Relaxed surfaces of Pb2Ni2O7 (Fd-3m)

Miller indices refer to the conventional cell with roughly a = 10.0 Å. A slab's termination, or an adsorbate's site, needn't be the most stable one. Unless it was free, the lattice is the bulk crystal's, which may come from another functional.

A (111) slab (8 Ni, 28 O and 8 Pb atoms, net moment 6 μB), relaxed in r2SCAN with the first 19 atoms held:
44
Lattice="6.986 0 0 -3.493 6.0501 0 0 0 24.4021" pbc="T T F"
O 1.747 0.667 10.545
O -0.296 4.204 10.545
O 3.789 4.204 10.545
Ni 0 0 11.017
Ni 3.493 0 11.017
Ni -1.747 3.025 11.017
Pb 1.747 3.025 11.017
O -0.296 1.846 11.488
O 3.789 1.846 11.488
O 1.747 5.384 11.488
O -1.747 3.367 12.914
O -3.197 5.879 12.914
O -0.296 5.879 12.914
O 1.747 3.025 13.156
Pb 0 2.017 13.869
Pb 3.493 2.017 13.869
Ni -1.747 5.042 13.869
Pb 1.747 5.042 13.869
O 5.24 1.008 14.582
O -0.066 1.979 7.265
O 3.559 1.979 7.265
O -1.747 5.042 7.27
O 1.747 5.117 7.265
Pb 1.747 0.994 8.134
Pb -0.012 4.04 8.134
Pb 3.505 4.04 8.134
Ni 5.24 1.008 8.184
O 1.747 3.025 8.983
O 3.777 0.164 9.155
O 6.702 0.164 9.155
O 5.24 2.698 9.155
O 1.747 0.637 14.714
O -0.322 4.219 14.714
O 3.815 4.219 14.714
O 0.345 2.216 16.171
O 3.148 2.216 16.171
O 1.747 4.643 16.171
Ni 1.747 0.912 16.528
Ni -0.084 4.082 16.528
Ni 3.577 4.082 16.528
O -1.747 3.485 17.025
O -3.095 5.82 17.025
O -0.398 5.82 17.025
Pb 5.24 1.008 17.171

A (111) slab (16 Ni, 56 O and 16 Pb atoms, net moment 12.6 μB), relaxed in r2SCAN with the first 38 atoms held:
88
Lattice="6.986 0 0 0 12.1002 0 0 0 25.8282" pbc="T T F"
Ni 0 0 11.017
Ni 3.493 0 11.017
Ni 1.747 3.025 11.017
Pb 5.24 3.025 11.017
Ni 0 6.05 11.017
Ni 3.493 6.05 11.017
Pb 1.747 9.075 11.017
Ni 5.24 9.075 11.017
O 0.296 1.846 11.488
O 3.197 1.846 11.488
O 5.24 5.384 11.488
O 3.789 7.896 11.488
O 6.69 7.896 11.488
O 1.747 11.434 11.488
O 1.747 3.367 12.914
O 0.296 5.879 12.914
O 3.197 5.879 12.914
O 5.24 9.417 12.914
O 3.789 11.929 12.914
O 6.69 11.929 12.914
O 5.24 3.025 13.156
O 1.747 9.075 13.156
Pb 0 2.017 13.869
Pb 3.493 2.017 13.869
Ni 1.747 5.042 13.869
Pb 5.24 5.042 13.869
Pb 0 8.067 13.869
Pb 3.493 8.067 13.869
Pb 1.747 11.092 13.869
Ni 5.24 11.092 13.869
O 1.747 1.008 14.582
O 5.24 7.058 14.582
O 5.24 0.667 14.823
O 0.296 4.204 14.823
O 3.197 4.204 14.823
O 1.747 6.717 14.823
O 3.789 10.254 14.823
O 6.69 10.254 14.823
O 3.613 8.115 7.246
O 6.866 8.115 7.246
O 5.24 3.874 7.265
O 1.747 5.117 7.275
O 5.24 11.113 7.284
O 1.747 11.191 7.271
Pb 1.747 7.109 8.125
Ni 1.747 0.719 8.226
Ni 5.24 7.279 8.162
Pb 3.543 10.111 8.157
Pb 6.936 10.111 8.157
Pb 5.24 1.039 8.262
Pb 0.067 4.172 8.33
Pb 3.426 4.172 8.33
O 1.747 2.587 8.585
O 3.855 6.245 9.026
O 6.624 6.245 9.026
O 1.747 9.13 8.964
O 0.236 0.171 9.143
O 3.257 0.171 9.143
O 5.24 8.846 9.192
O 0.402 4.237 10.516
O 3.091 4.237 10.516
O 1.747 6.734 10.498
O 5.24 0.58 10.607
O 3.782 10.271 10.607
O 6.697 10.271 10.607
O 3.829 2.233 16.198
O 6.65 2.233 16.198
O 1.747 10.702 16.191
O 5.24 4.655 16.273
O 0.345 8.254 16.258
O 3.148 8.254 16.258
Ni 5.24 0.982 16.643
Ni 0.072 4.078 16.602
Ni 3.421 4.078 16.602
Ni 1.747 6.965 16.603
Ni 3.541 10.124 16.598
Ni 6.938 10.124 16.598
O 3.845 11.87 17.046
O 6.634 11.87 17.046
O 1.747 3.488 17.082
O 0.401 5.817 17.09
O 3.092 5.817 17.09
O 5.24 9.541 17.081
Pb 5.24 7.087 17.232
Pb 1.747 1.028 17.269
O 5.24 1.5 18.322
O 1.135 9.733 18.713
O 2.358 9.733 18.713

A (100) slab (12 Ni, 42 O and 12 Pb atoms, net moment 10.8 μB), relaxed in r2SCAN with the first 29 atoms held:
66
Lattice="6.986 0 0 0 6.986 0 0 0 28.821" pbc="T T F"
O 1.747 3.493 11.731
O 1.747 0 12.15
O 3.789 2.043 12.15
O 6.69 2.043 12.15
O 3.789 4.944 12.15
O 6.69 4.944 12.15
O 5.24 0 12.569
Pb 1.747 1.747 13.385
Ni 5.24 1.747 13.385
Pb 1.747 5.24 13.385
Ni 5.24 5.24 13.385
O 5.24 3.493 14.201
O 3.789 1.45 14.62
O 6.69 1.45 14.62
O 1.747 3.493 14.62
O 3.789 5.536 14.62
O 6.69 5.536 14.62
O 1.747 0 15.038
Ni 0 0 15.855
Ni 3.493 0 15.855
Pb 0 3.493 15.855
Pb 3.493 3.493 15.855
O 5.24 0 16.671
O 0.296 1.45 17.09
O 3.197 1.45 17.09
O 5.24 3.493 17.09
O 0.296 5.536 17.09
O 3.197 5.536 17.09
O 1.747 3.493 17.508
O 5.24 3.493 7.024
O 0.271 0.657 7.353
O 3.222 0.657 7.353
O 0.271 6.329 7.353
O 3.222 6.329 7.353
O 1.747 3.493 7.875
Pb 5.24 1.916 8.388
Pb 5.24 5.07 8.388
Ni 1.747 1.707 8.611
Ni 1.747 5.279 8.611
O 1.747 0 9.449
O 5.24 0 9.553
O 0.247 2.074 9.678
O 3.246 2.074 9.678
O 0.247 4.912 9.678
O 3.246 4.912 9.678
O 5.24 3.493 10.181
Pb 3.553 0 10.916
Pb 6.926 0 10.916
Ni 3.497 3.493 10.935
Ni 6.982 3.493 10.935
Ni 1.747 1.735 18.281
Pb 5.24 1.679 18.346
Ni 1.747 5.252 18.281
Pb 5.24 5.307 18.346
O 1.747 0 19.092
O 0.264 1.943 19.558
O 3.229 1.943 19.558
O 0.264 5.043 19.558
O 3.229 5.043 19.558
O 5.24 0 19.8
O 5.24 3.493 20
Ni 0.129 3.493 20.493
Ni 3.364 3.493 20.493
Pb 0.213 0 20.846
Pb 3.28 0 20.846
O 1.747 3.493 21.313

A (110) slab (12 Ni, 42 O and 12 Pb atoms, net moment 9.5 μB), relaxed in r2SCAN with the first 30 atoms held:
66
Lattice="6.986 0 0 0 9.8798 0 0 0 24.8991" pbc="T T F"
O 0.296 3.705 10.703
O 3.197 3.705 10.703
O 3.789 6.175 10.703
O 6.69 6.175 10.703
Ni 1.747 2.47 10.999
Pb 5.24 2.47 10.999
Pb 1.747 7.41 10.999
Ni 5.24 7.41 10.999
O 0.296 1.235 11.295
O 3.197 1.235 11.295
O 3.789 8.645 11.295
O 6.69 8.645 11.295
Ni 0 0 12.746
Ni 3.493 0 12.746
O 5.24 0.816 12.746
O 1.747 3.286 12.746
O 5.24 3.705 12.746
Pb 0 4.94 12.746
Pb 3.493 4.94 12.746
O 1.747 6.175 12.746
O 5.24 6.593 12.746
O 1.747 9.063 12.746
O 0.296 1.235 14.196
O 3.197 1.235 14.196
O 3.789 8.645 14.196
O 6.69 8.645 14.196
Ni 1.747 2.47 14.492
Pb 5.24 2.47 14.492
Pb 1.747 7.41 14.492
Ni 5.24 7.41 14.492
O 3.106 1.465 7.23
Pb 5.171 3.023 7.236
Pb 1.815 6.857 7.236
O 3.88 8.415 7.23
Ni 1.891 2.623 7.874
O 3.146 3.849 7.897
O 3.84 6.031 7.897
Ni 5.095 7.257 7.874
O 0.439 3.672 7.996
O 6.547 6.208 7.996
Pb 3.493 0 8.807
O 5.357 1.36 9.009
O 1.629 8.52 9.009
O 1.613 1.487 9.222
O 5.373 8.393 9.222
O 5.239 4.202 9.314
Ni 0 4.94 9.326
O 1.747 5.678 9.314
Ni 3.493 4.94 9.35
Pb 0 0 9.522
O 0.287 3.646 14.714
O 6.699 6.234 14.714
O 3.208 3.701 14.759
O 3.778 6.178 14.759
Ni 0 4.94 15.961
Pb 0 0 16.068
Pb 3.493 0 16.07
O 5.273 4.272 16.086
Ni 3.493 4.94 16.058
O 1.713 5.608 16.086
O 5.236 1.334 16.342
O 1.741 1.431 16.339
O 5.245 8.449 16.339
O 1.75 8.546 16.342
O 3.307 4.332 17.866
O 3.679 5.547 17.866

A (331) slab (20 Ni, 70 O and 20 Pb atoms, net moment 13.9 μB), relaxed in r2SCAN with the first 46 atoms held:
110
Lattice="6.986 0 0 3.493 15.2257 0 0 0 27.4624" pbc="T T F"
O 5.24 14.825 11.465
O 8.733 14.418 11.561
O 3.197 4.74 11.743
O 7.282 4.74 11.743
O 5.24 12.014 12.127
Ni 1.747 3.606 12.315
Pb 5.24 3.606 12.315
Ni 3.493 11.219 12.315
Ni 6.986 11.219 12.315
O 8.733 10.424 12.502
O 3.197 2.472 12.886
O 7.282 2.472 12.886
O 5.24 8.02 13.069
O 1.747 7.613 13.165
Pb 3.493 6.411 13.448
Pb 6.986 6.411 13.448
O 3.197 12.754 13.443
O 7.282 12.754 13.443
Pb 5.24 14.024 13.448
Ni 8.733 14.024 13.448
O 3.789 0.068 13.453
O 6.69 0.068 13.453
O 5.24 5.209 13.731
O 1.747 4.801 13.827
O 3.789 10.35 14.01
O 6.69 10.35 14.01
O 5.24 2.397 14.394
Ni 3.493 1.603 14.581
Ni 6.986 1.603 14.581
Ni 5.24 9.216 14.581
Pb 8.733 9.216 14.581
O 1.747 0.808 14.768
O 3.789 8.081 15.153
O 6.69 8.081 15.153
O 8.733 13.63 15.335
O 5.24 13.222 15.431
O 3.197 3.138 15.71
O 7.282 3.138 15.71
Ni 1.747 4.407 15.714
Pb 5.24 4.407 15.714
O 3.197 5.677 15.719
O 7.282 5.677 15.719
Pb 3.493 12.02 15.714
Pb 6.986 12.02 15.714
O 8.733 10.818 15.998
O 5.24 10.411 16.094
O 3.901 8.94 7.472
O 6.578 8.94 7.472
Pb 1.747 7.293 7.684
Ni 5.24 7.865 8.218
O 5.24 11.766 8.433
O 8.733 11.836 8.41
O 3.914 6.659 8.626
O 6.565 6.659 8.626
Pb 3.464 10.527 8.846
Pb 7.015 10.527 8.846
O 8.733 9.126 9.177
O 3.409 14.468 9.536
O 7.07 14.468 9.536
O 5.24 8.983 9.562
O 1.747 6.357 9.945
Pb 5.24 13.237 9.978
Ni 8.733 13.244 10.02
Ni 3.586 5.761 10.19
Ni 6.893 5.761 10.19
O 5.24 4.991 10.348
O 3.209 12.05 10.606
O 7.27 12.05 10.606
O 1.747 2.176 10.738
O 5.24 2.057 10.755
Pb 3.516 0.81 11.13
Pb 6.963 0.81 11.13
Pb 8.733 8.458 11.138
O 3.797 7.247 11.302
O 6.682 7.247 11.302
Ni 5.24 8.486 11.33
O 3.794 9.707 11.309
O 6.685 9.707 11.309
O 3.796 0.741 16.178
O 6.683 0.741 16.178
O 8.733 7.908 16.681
Ni 8.733 14.845 16.687
Ni 3.572 7.259 16.766
Ni 6.907 7.259 16.766
O 5.24 6.505 16.936
Pb 5.24 14.879 16.879
O 3.179 13.77 17.268
O 7.3 13.77 17.268
O 1.747 3.893 17.749
O 5.24 3.74 17.755
Ni 5.24 9.98 17.831
O 3.896 8.722 17.866
O 6.584 8.722 17.866
Pb 3.473 2.5 17.991
Pb 7.007 2.5 17.991
O 3.828 11.331 17.958
O 6.651 11.331 17.958
O 5.24 0.822 18.07
O 1.747 1.151 18.33
Pb 8.733 9.816 18.43
Ni 3.398 12.946 18.917
Ni 7.081 12.946 18.917
O 5.24 13.589 18.868
O 8.733 12.209 19.157
Ni 5.24 0.448 19.781
O 7.407 14.419 19.949
O 10.058 14.419 19.949
O 3.892 1.749 19.952
O 6.587 1.749 19.952
Pb 1.747 0.191 20.493
